Relaxed surfaces of Hf2Os3Al (R-3m)

Miller indices refer to the conventional cell with roughly a = 5.3 Å, c = 12.2 Å. A slab's termination, or an adsorbate's site, needn't be the most stable one. Unless it was free, the lattice is the bulk crystal's, which may come from another functional.

A (0001) slab (6 Al, 12 Hf and 18 Os atoms, net moment 3 μB), relaxed in r2SCAN:
36
Lattice="5.2747 0 0 0 9.136 0 0 0 27.3023" pbc="T T F"
Al 0 9.102 7.481
Hf 2.637 1.379 8.263
Hf 0 6.098 8.369
Os 0 1.611 9.468
Os 1.376 3.791 9.493
Os 3.899 3.791 9.493
Os 1.35 8.34 9.547
Os 3.925 8.34 9.547
Os 2.637 6.047 9.584
Hf 2.637 1.502 11.181
Hf 0 6.102 11.257
Al 0 3.063 11.562
Al 2.637 7.603 11.631
Hf 0 0.011 12.094
Hf 2.637 4.556 12.12
Os 1.315 2.277 13.614
Os 3.96 2.277 13.614
Os 2.637 0 13.651
Os 0 4.568 13.651
Os 1.315 6.859 13.689
Os 3.96 6.859 13.689
Hf 2.637 4.58 15.182
Hf 0 9.125 15.208
Al 2.637 1.533 15.671
Al 0 6.073 15.74
Hf 0 3.034 16.045
Hf 2.637 7.634 16.122
Os 2.637 3.089 17.718
Os 1.35 0.796 17.756
Os 3.925 0.796 17.756
Os 1.376 5.345 17.809
Os 3.899 5.345 17.809
Os 0 7.525 17.834
Hf 0 3.038 18.934
Hf 2.637 7.757 19.04
Al 0 0.034 19.821

A (0001) slab with H added as an adsorbate (12 Al, 1 H, 24 Hf and 36 Os atoms, net moment 6.1 μB), relaxed in r2SCAN with the first 42 atoms held:
73
Lattice="5.2747 9.136 0 -5.2747 9.136 0 0 0 27.3023" pbc="T T F"
Al 0 9.102 6.231
Al 0 18.238 6.231
Hf -2.637 10.515 7.013
Hf 2.637 10.515 7.013
Hf 0 6.098 7.119
Hf 0 15.234 7.119
Os 0 1.611 8.218
Os -1.376 3.791 8.243
Os 1.376 3.791 8.243
Os 0 10.747 8.218
Os -1.376 12.927 8.243
Os 1.376 12.927 8.243
Os -2.637 6.047 8.334
Os 2.637 6.047 8.334
Os -3.925 8.34 8.297
Os -1.35 8.34 8.297
Os 1.35 8.34 8.297
Os 3.925 8.34 8.297
Hf -2.637 10.638 9.931
Hf 2.637 10.638 9.931
Hf 0 6.102 10.007
Hf 0 15.238 10.007
Al 0 3.063 10.312
Al 0 12.199 10.312
Al -2.637 7.603 10.381
Al 2.637 7.603 10.381
Hf 0 0.011 10.844
Hf 0 9.147 10.844
Hf -2.637 13.692 10.87
Hf 2.637 13.692 10.87
Os -1.315 2.277 12.364
Os 1.315 2.277 12.364
Os 0 4.568 12.401
Os -3.96 6.859 12.439
Os -1.315 6.859 12.439
Os 1.315 6.859 12.439
Os 3.96 6.859 12.439
Os -2.637 9.136 12.401
Os 2.637 9.136 12.401
Os -1.315 11.413 12.364
Os 1.315 11.413 12.364
Os 0 13.704 12.401
Hf -2.633 4.581 13.927
Hf 2.645 4.581 13.928
Hf 0.007 9.119 13.97
Hf 0.002 18.251 13.952
Al -2.657 10.666 14.432
Al 2.626 10.676 14.418
Al 0 6.072 14.485
Al 0.002 15.203 14.482
Hf 0.01 3.044 14.817
Hf -0.004 12.165 14.832
Hf -2.624 7.644 14.896
Hf 2.633 7.632 14.905
Os 1.408 5.329 16.526
Os -1.399 5.403 16.547
Os -1.445 9.81 16.498
Os 3.899 9.853 16.481
Os 1.28 10.033 16.494
Os -4.073 10.092 16.515
Os -2.447 12.215 16.461
Os 2.806 12.207 16.47
Os 1.372 14.412 16.536
Os 0.09 7.509 16.579
Os -1.369 14.527 16.561
Os 0.126 16.649 16.574
Hf 0.106 3.126 17.692
Hf 0.09 12.14 17.704
Hf -2.675 7.802 17.802
Hf 2.756 7.809 17.837
Al -0.004 9.167 18.534
Al -0.031 18.21 18.6
H 3.798 8.475 19.457

A (0001) slab with H added as an adsorbate (12 Al, 1 H, 24 Hf and 36 Os atoms, net moment 6.1 μB), relaxed in r2SCAN with the first 42 atoms held:
73
Lattice="5.2747 9.136 0 -5.2747 9.136 0 0 0 27.3023" pbc="T T F"
Al 0 9.102 6.231
Al 0 18.238 6.231
Hf -2.637 10.515 7.013
Hf 2.637 10.515 7.013
Hf 0 6.098 7.119
Hf 0 15.234 7.119
Os 0 1.611 8.218
Os -1.376 3.791 8.243
Os 1.376 3.791 8.243
Os 0 10.747 8.218
Os -1.376 12.927 8.243
Os 1.376 12.927 8.243
Os -2.637 6.047 8.334
Os 2.637 6.047 8.334
Os -3.925 8.34 8.297
Os -1.35 8.34 8.297
Os 1.35 8.34 8.297
Os 3.925 8.34 8.297
Hf -2.637 10.638 9.931
Hf 2.637 10.638 9.931
Hf 0 6.102 10.007
Hf 0 15.238 10.007
Al 0 3.063 10.312
Al 0 12.199 10.312
Al -2.637 7.603 10.381
Al 2.637 7.603 10.381
Hf 0 0.011 10.844
Hf 0 9.147 10.844
Hf -2.637 13.692 10.87
Hf 2.637 13.692 10.87
Os -1.315 2.277 12.364
Os 1.315 2.277 12.364
Os 0 4.568 12.401
Os -3.96 6.859 12.439
Os -1.315 6.859 12.439
Os 1.315 6.859 12.439
Os 3.96 6.859 12.439
Os -2.637 9.136 12.401
Os 2.637 9.136 12.401
Os -1.315 11.413 12.364
Os 1.315 11.413 12.364
Os 0 13.704 12.401
Hf -2.637 4.57 13.929
Hf 2.637 4.569 13.929
Hf 0 18.269 13.942
Hf 0 9.128 13.965
Al -2.639 10.672 14.42
Al 2.639 10.672 14.42
Al 0 6.078 14.485
Al 0 15.219 14.497
Hf 0 3.047 14.82
Hf 0 12.168 14.795
Hf -2.619 7.611 14.87
Hf 2.618 7.61 14.869
Os 1.355 5.34 16.55
Os -3.895 9.842 16.49
Os 3.9 9.842 16.49
Os -1.345 9.994 16.51
Os 1.351 9.988 16.51
Os -2.629 12.248 16.462
Os 2.622 12.247 16.462
Os -1.354 5.339 16.55
Os -0.004 7.545 16.578
Os -1.369 14.487 16.564
Os 1.372 14.491 16.565
Os -0.005 16.71 16.576
Hf -0.003 2.883 17.71
Hf -0.001 12.223 17.706
Hf -2.644 7.723 17.792
Hf 2.634 7.719 17.791
Al 0.002 0.14 18.636
Al 0 9.184 18.555
H -0.003 1.804 19.389

A (0001) slab with H added as an adsorbate (12 Al, 1 H, 24 Hf and 36 Os atoms, net moment 6 μB), relaxed in r2SCAN with the first 42 atoms held:
73
Lattice="5.2747 9.136 0 -5.2747 9.136 0 0 0 27.3023" pbc="T T F"
Al 0 9.102 6.231
Al 0 18.238 6.231
Hf -2.637 10.515 7.013
Hf 2.637 10.515 7.013
Hf 0 6.098 7.119
Hf 0 15.234 7.119
Os 0 1.611 8.218
Os -1.376 3.791 8.243
Os 1.376 3.791 8.243
Os 0 10.747 8.218
Os -1.376 12.927 8.243
Os 1.376 12.927 8.243
Os -2.637 6.047 8.334
Os 2.637 6.047 8.334
Os -3.925 8.34 8.297
Os -1.35 8.34 8.297
Os 1.35 8.34 8.297
Os 3.925 8.34 8.297
Hf -2.637 10.638 9.931
Hf 2.637 10.638 9.931
Hf 0 6.102 10.007
Hf 0 15.238 10.007
Al 0 3.063 10.312
Al 0 12.199 10.312
Al -2.637 7.603 10.381
Al 2.637 7.603 10.381
Hf 0 0.011 10.844
Hf 0 9.147 10.844
Hf -2.637 13.692 10.87
Hf 2.637 13.692 10.87
Os -1.315 2.277 12.364
Os 1.315 2.277 12.364
Os 0 4.568 12.401
Os -3.96 6.859 12.439
Os -1.315 6.859 12.439
Os 1.315 6.859 12.439
Os 3.96 6.859 12.439
Os -2.637 9.136 12.401
Os 2.637 9.136 12.401
Os -1.315 11.413 12.364
Os 1.315 11.413 12.364
Os 0 13.704 12.401
Hf -2.64 4.585 13.938
Hf 2.64 4.585 13.938
Hf 0 9.117 13.953
Hf 0 18.261 13.96
Al -2.637 10.675 14.418
Al 2.637 10.675 14.418
Al 0 6.077 14.48
Al 0 15.196 14.521
Hf 0 3.04 14.799
Hf 0 12.14 14.801
Hf -2.636 7.636 14.873
Hf 2.636 7.636 14.873
Os -1.368 5.322 16.539
Os 1.368 5.322 16.539
Os -1.372 9.871 16.499
Os 1.372 9.871 16.499
Os -3.927 10.008 16.509
Os 3.927 10.008 16.509
Os -2.565 12.239 16.454
Os 2.565 12.239 16.454
Os 0 16.758 16.549
Os 0 7.509 16.581
Os -1.42 14.574 16.605
Os 1.42 14.574 16.605
Hf 0 3.095 17.686
Hf 0 12.05 17.689
H 0 14.185 17.735
Hf -2.647 7.761 17.793
Hf 2.647 7.761 17.793
Al 0 0.081 18.564
Al 0 9.142 18.571

A (0001) slab with S added as an adsorbate (12 Al, 24 Hf, 36 Os and 1 S atoms, net moment 6 μB), relaxed in r2SCAN with the first 42 atoms held:
73
Lattice="5.2747 9.136 0 -5.2747 9.136 0 0 0 27.3023" pbc="T T F"
Al 0 9.102 6.231
Al 0 18.238 6.231
Hf -2.637 10.515 7.013
Hf 2.637 10.515 7.013
Hf 0 6.098 7.119
Hf 0 15.234 7.119
Os 0 1.611 8.218
Os -1.376 3.791 8.243
Os 1.376 3.791 8.243
Os 0 10.747 8.218
Os -1.376 12.927 8.243
Os 1.376 12.927 8.243
Os -2.637 6.047 8.334
Os 2.637 6.047 8.334
Os -3.925 8.34 8.297
Os -1.35 8.34 8.297
Os 1.35 8.34 8.297
Os 3.925 8.34 8.297
Hf -2.637 10.638 9.931
Hf 2.637 10.638 9.931
Hf 0 6.102 10.007
Hf 0 15.238 10.007
Al 0 3.063 10.312
Al 0 12.199 10.312
Al -2.637 7.603 10.381
Al 2.637 7.603 10.381
Hf 0 0.011 10.844
Hf 0 9.147 10.844
Hf -2.637 13.692 10.87
Hf 2.637 13.692 10.87
Os -1.315 2.277 12.364
Os 1.315 2.277 12.364
Os 0 4.568 12.401
Os -3.96 6.859 12.439
Os -1.315 6.859 12.439
Os 1.315 6.859 12.439
Os 3.96 6.859 12.439
Os -2.637 9.136 12.401
Os 2.637 9.136 12.401
Os -1.315 11.413 12.364
Os 1.315 11.413 12.364
Os 0 13.704 12.401
Hf -2.635 4.581 13.923
Hf 2.643 4.578 13.925
Hf 0.007 9.115 13.963
Hf 5.268 9.125 13.967
Al -2.668 10.662 14.437
Al 2.626 10.676 14.416
Al -0.001 6.074 14.486
Al 0.002 15.197 14.474
Hf 0.008 3.041 14.826
Hf -0.004 12.157 14.825
Hf -2.63 7.648 14.883
Hf 2.636 7.635 14.942
Os 1.414 5.328 16.522
Os -1.398 5.412 16.543
Os -1.431 9.824 16.487
Os 3.906 9.822 16.457
Os 1.284 10.022 16.49
Os -2.438 12.225 16.453
Os 2.823 12.201 16.461
Os 1.39 14.41 16.514
Os 0.109 7.515 16.577
Os -4.053 10.118 16.595
Os -1.358 14.532 16.558
Os 0.121 16.641 16.55
Hf 0.102 3.189 17.699
Hf 0.119 12.159 17.697
Hf -2.577 7.767 17.78
Hf 2.75 7.797 17.919
Al -0.023 9.188 18.533
Al 0.006 18.184 18.564
S 3.768 8.412 20.07

A (0001) slab (3 Al, 6 Hf and 9 Os atoms, net moment 3.7 μB), relaxed in r2SCAN with the first 8 atoms held:
18
Lattice="5.2747 0 0 -2.6373 4.568 0 0 0 26.7826" pbc="T T F"
Hf 2.637 1.523 11.081
Al 0 3.045 11.601
Hf 0 0 12.12
Os 2.637 0 13.651
Os -1.319 2.284 13.651
Os 1.319 2.284 13.651
Hf 0 0 15.182
Al 2.637 1.523 15.702
Al 0 0 7.442
Hf 2.637 1.523 8.21
Os 0 1.549 9.5
Os -1.296 3.794 9.5
Os 1.296 3.794 9.5
Hf 0 3.045 16.095
Os 1.299 0.75 17.754
Os 3.976 0.75 17.754
Os 2.637 3.068 17.754
Hf 0 3.045 18.921

A (10-11) slab (3 Al, 6 Hf and 9 Os atoms, net moment 4.1 μB), relaxed in r2SCAN with the first 6 atoms held:
18
Lattice="5.1079 0 0 -2.3844 4.5172 0 0 0 26.2386" pbc="T T F"
Hf -0.986 3.674 11.782
Os 1.531 2.156 12.315
Hf 4.048 0.639 12.848
Os 1.531 0.617 14.456
Al 0.339 2.875 14.456
Os 2.893 2.875 14.456
Hf 1.468 2.195 7.712
Os 3.789 0.795 7.961
Hf -0.982 3.672 8.683
Os 0.176 1.379 10.146
Os 1.586 3.718 10.146
Al 2.736 1.43 10.203
Hf 4.131 0.589 16.049
Os -0.877 3.608 16.587
Hf 1.675 2.07 17.252
Os -0.754 1.925 18.553
Os 0.669 4.286 18.553
Al -1.916 4.235 18.912

A (01-12) slab (6 Al, 12 Hf and 18 Os atoms, net moment 4.7 μB), relaxed in r2SCAN:
36
Lattice="5.1079 0 0 0 10.5493 0 0 0 26.002" pbc="T T F"
Al 2.379 7.875 7.359
Os 4.815 7.882 7.828
Hf 4.164 10.431 8.549
Hf 4.133 5.351 8.57
Os 1.488 1.402 9.343
Os 1.46 3.819 9.372
Os 1.514 6.565 9.359
Os 1.515 9.204 9.353
Hf 4.158 2.625 10.28
Hf 4.054 7.901 10.341
Os 2.917 5.281 11.11
Os 2.92 10.547 11.07
Al 0.364 5.276 11.209
Al 0.365 10.534 11.187
Hf 1.66 2.655 12.068
Hf 1.614 7.903 12.162
Os 4.269 1.347 12.957
Os 4.255 3.956 13.001
Os 4.24 6.565 13.045
Os 4.255 9.231 13.001
Hf 1.788 0.009 13.84
Hf 1.741 5.257 13.934
Al 3.038 2.636 14.793
Al 3.037 7.927 14.815
Os 0.484 2.631 14.892
Os 0.482 7.914 14.932
Hf 4.456 0.011 15.661
Hf 4.352 5.287 15.722
Os 1.888 1.347 16.644
Os 1.941 4.093 16.63
Os 1.886 9.257 16.649
Os 1.914 6.51 16.659
Hf 4.377 2.561 17.432
Hf 4.346 8.031 17.453
Os 3.695 0.03 18.174
Al 1.023 0.037 18.643

A (11-23) slab (10 Al, 20 Hf and 30 Os atoms, net moment 4 μB), relaxed in r2SCAN:
60
Lattice="5.1079 0 0 0.339 17.4412 0 0 0 26.091" pbc="T T F"
Os 4.132 1.835 8.08
Al 2.638 4.046 8.443
Hf 4.324 6.756 8.483
Al 0.251 12.595 8.515
Hf 1.651 15.361 8.463
Os 4.162 16.922 8.554
Os 5.14 4.003 8.718
Os 1.439 8.761 8.738
Os 2.692 12.439 8.845
Hf 1.492 1.1 9.025
Hf 4.136 9.916 9.13
Os 4.147 14.594 9.535
Os 1.538 6.048 9.612
Hf 4.072 1.9 10.633
Hf 1.66 10.668 10.622
Os 2.92 7.81 10.713
Os 0.554 16.479 10.748
Os 1.556 3.625 10.784
Al 0.361 7.928 10.887
Os 4.316 12.369 10.904
Al 3.113 16.561 10.858
Hf 4.089 5.102 11.091
Hf 1.69 13.816 11.126
Os 1.542 1.122 11.878
Os 4.231 9.866 12.009
Hf 1.61 5.877 12.745
Hf 4.336 14.615 12.767
Al 0.365 3.067 13.005
Os 2.907 3.098 13.006
Os 4.255 7.445 13.045
Os 1.87 16.165 13.045
Os 0.495 11.791 13.085
Al 3.036 11.823 13.086
Hf 4.173 0.275 13.324
Hf 1.791 9.012 13.346
Os 4.278 5.024 14.082
Os 1.86 13.768 14.213
Hf 1.712 1.073 14.965
Hf 4.421 9.788 15
Os 4.194 2.52 15.187
Al 3.04 6.962 15.204
Al 0.628 15.77 15.233
Os 1.845 11.265 15.307
Os 3.186 15.852 15.343
Os 0.482 7.079 15.377
Hf 1.742 4.221 15.469
Hf 4.438 12.99 15.458
Os 1.864 8.841 16.479
Os 4.362 0.296 16.556
Hf 4.374 4.973 16.96
Hf 1.909 13.789 17.066
Os 0.709 2.45 17.246
Os 1.963 6.128 17.353
Os 3.37 10.887 17.373
Os 4.686 15.409 17.537
Al 3.151 2.295 17.576
Hf 4.185 8.134 17.608
Al 0.764 10.843 17.648
Hf 2.09 16.969 17.628
Os 4.377 13.055 18.01

A (01-15) slab (10 Al, 20 Hf and 30 Os atoms, net moment 4.3 μB), relaxed in r2SCAN:
60
Lattice="5.2747 0 0 0 17.295 0 0 0 25.8311" pbc="T T F"
Os 2.637 2.758 7.85
Al 2.637 5.234 8.426
Al 0 13.627 8.472
Hf 2.637 15.464 8.524
Os 1.28 0.825 8.569
Os 3.995 0.825 8.569
Hf 0 6.816 8.618
Hf 0 3.55 8.839
Os 1.203 9.679 8.792
Os 4.071 9.679 8.792
Hf 2.637 12.116 9.056
Os 2.637 7.675 9.482
Os 0 16.092 9.529
Hf 2.637 2.813 10.45
Hf 0 11.429 10.623
Al 0 1.16 10.707
Os 1.368 5.615 10.731
Os 3.906 5.615 10.731
Os 1.299 14.141 10.722
Os 3.976 14.141 10.722
Al 2.637 9.804 10.892
Hf 2.637 16.965 11.047
Hf 0 8.343 11.157
Os 0 3.587 11.66
Os 2.637 12.162 11.893
Hf 0 16.016 12.588
Hf 2.637 7.417 12.683
Os 1.291 1.515 12.834
Os 3.984 1.515 12.834
Al 0 5.834 12.916
Al 2.637 14.481 12.916
Os 1.291 10.153 12.997
Os 3.984 10.153 12.997
Hf 2.637 4.25 13.148
Hf 0 12.947 13.243
Os 2.637 16.801 13.938
Os 0 8.081 14.171
Hf 0 3.325 14.674
Hf 2.637 11.998 14.784
Al 2.637 1.863 14.94
Os 1.368 6.053 15.1
Os 3.906 6.053 15.1
Al 0 10.508 15.124
Os 1.299 14.822 15.109
Os 3.976 14.822 15.109
Hf 0 0.238 15.208
Hf 2.637 8.855 15.381
Os 2.637 3.993 16.349
Os 0 12.871 16.302
Hf 2.637 16.847 16.775
Os 1.203 1.989 17.039
Os 4.071 1.989 17.039
Hf 0 8.118 16.992
Hf 0 4.852 17.213
Os 1.28 10.843 17.262
Os 3.995 10.843 17.262
Hf 2.637 13.499 17.307
Al 2.637 6.434 17.405
Al 0 15.336 17.359
Os 2.637 8.91 17.981

A (10-17) slab (14 Al, 28 Hf and 42 Os atoms, net moment 7.8 μB), relaxed in r2SCAN:
84
Lattice="10.5493 0 0 -2.6373 11.4203 0 0 0 26.4818" pbc="T T F"
Os 7.914 2.451 7.798
Hf -0.019 8.567 8.039
Hf 5.309 8.667 8.044
Al -0.034 5.625 8.218
Al 5.309 5.657 8.222
Os 1.352 0.007 8.545
Os 3.903 0 8.544
Os 4.034 11.375 8.5
Os 6.516 11.379 8.498
Hf -0.152 2.587 8.991
Hf 5.43 2.597 8.99
Os 2.615 9.393 9.053
Os 7.943 9.389 9.08
Hf 7.912 4.428 9.49
Hf 2.65 4.627 9.5
Al 2.639 1.681 9.859
Os -1.393 7.19 9.904
Os 1.371 7.207 9.872
Os 3.903 7.223 9.865
Os 6.664 7.197 9.91
Al 7.91 1.506 10.063
Hf -0.002 10.001 10.621
Os 0.012 5.099 10.73
Os 5.265 5.102 10.727
Hf 5.275 9.992 10.672
Hf 0.019 0.289 11.083
Hf 5.254 0.295 11.065
Os 1.313 3.005 11.582
Os 3.962 3.004 11.585
Os 9.257 2.951 11.649
Al 2.636 8.703 11.552
Al 7.915 8.696 11.588
Os 6.568 2.951 11.65
Hf 7.912 5.642 12.235
Hf 2.637 5.684 12.27
Os 2.629 0.913 12.436
Os 7.921 0.843 12.493
Hf -0.017 7.422 12.548
Hf 5.292 7.415 12.554
Al 0 4.417 13.241
Al 5.275 4.417 13.241
Os -1.319 10.128 13.241
Os 3.956 10.128 13.241
Os 1.303 10.154 13.204
Os 6.609 10.101 13.277
Hf 0.017 1.413 13.934
Hf 5.258 1.42 13.928
Os 7.92 7.922 14.046
Os 2.628 7.992 13.988
Hf 2.637 3.193 14.247
Hf 7.913 3.151 14.212
Os 1.292 5.884 14.833
Os 3.981 5.884 14.831
Al 2.634 0.139 14.894
Al 7.913 0.132 14.93
Os -1.313 5.83 14.9
Os 6.588 5.831 14.897
Hf -0.019 8.546 15.398
Hf 5.295 8.539 15.417
Os -0.012 3.736 15.751
Os 5.284 3.733 15.755
Hf 2.637 10.263 15.81
Hf 7.914 10.255 15.861
Al 2.639 7.329 16.418
Os 1.393 1.645 16.578
Os 3.885 1.638 16.572
Os 6.647 1.612 16.617
Os 9.178 1.628 16.61
Al 7.91 7.154 16.623
Hf 7.9 4.208 16.982
Hf 2.637 4.407 16.992
Os -0.031 10.866 17.402
Os 5.297 10.862 17.429
Hf 0.152 6.248 17.491
Hf 5.12 6.238 17.492
Os -1.352 8.828 17.937
Os 6.646 8.835 17.938
Os 1.396 8.876 17.984
Os 3.878 8.88 17.982
Al 0.034 3.21 18.264
Al 5.24 3.178 18.26
Hf 5.241 0.168 18.438
Hf 0.019 0.268 18.443
Os 2.636 6.384 18.684
